Relaxed structures from a DFT study of a free-standing 0.73 nm thick (100) film of RuSi (Pm-3m); 5 atomic layers, both faces Si-terminated

They can include metastable forms, forms that only their symmetry keeps from distorting, and reference structures, such as a clean host or a free molecule. Many lattices were held, and may come from another functional.

A film (2 Ru and 3 Si atoms), relaxed in PBEsol:
5
Lattice="2.9158 0 0 0 2.9158 0 0 0 20.8" pbc="T T F"
Si 1.458 1.458 7.477
Ru 0 0 8.955
Si 1.458 1.458 10.4
Ru 0 0 11.845
Si 1.458 1.458 13.323

A film (2 Ru and 3 Si atoms), relaxed in r2SCAN:
5
Lattice="2.9158 0 0 0 2.9158 0 0 0 20.8" pbc="T T F"
Si 1.458 1.458 7.467
Ru 0 0 8.951
Si 1.458 1.458 10.4
Ru 0 0 11.849
Si 1.458 1.458 13.333

A film (2 Ru and 3 Si atoms, net moment 1.2 μB), relaxed in r2SCAN:
5
Lattice="2.9158 0 0 0 2.9158 0 0 0 20.8" pbc="T T F"
Si 1.458 1.458 7.48
Ru 0 0 8.933
Si 1.458 1.458 10.4
Ru 0 0 11.867
Si 1.458 1.458 13.32
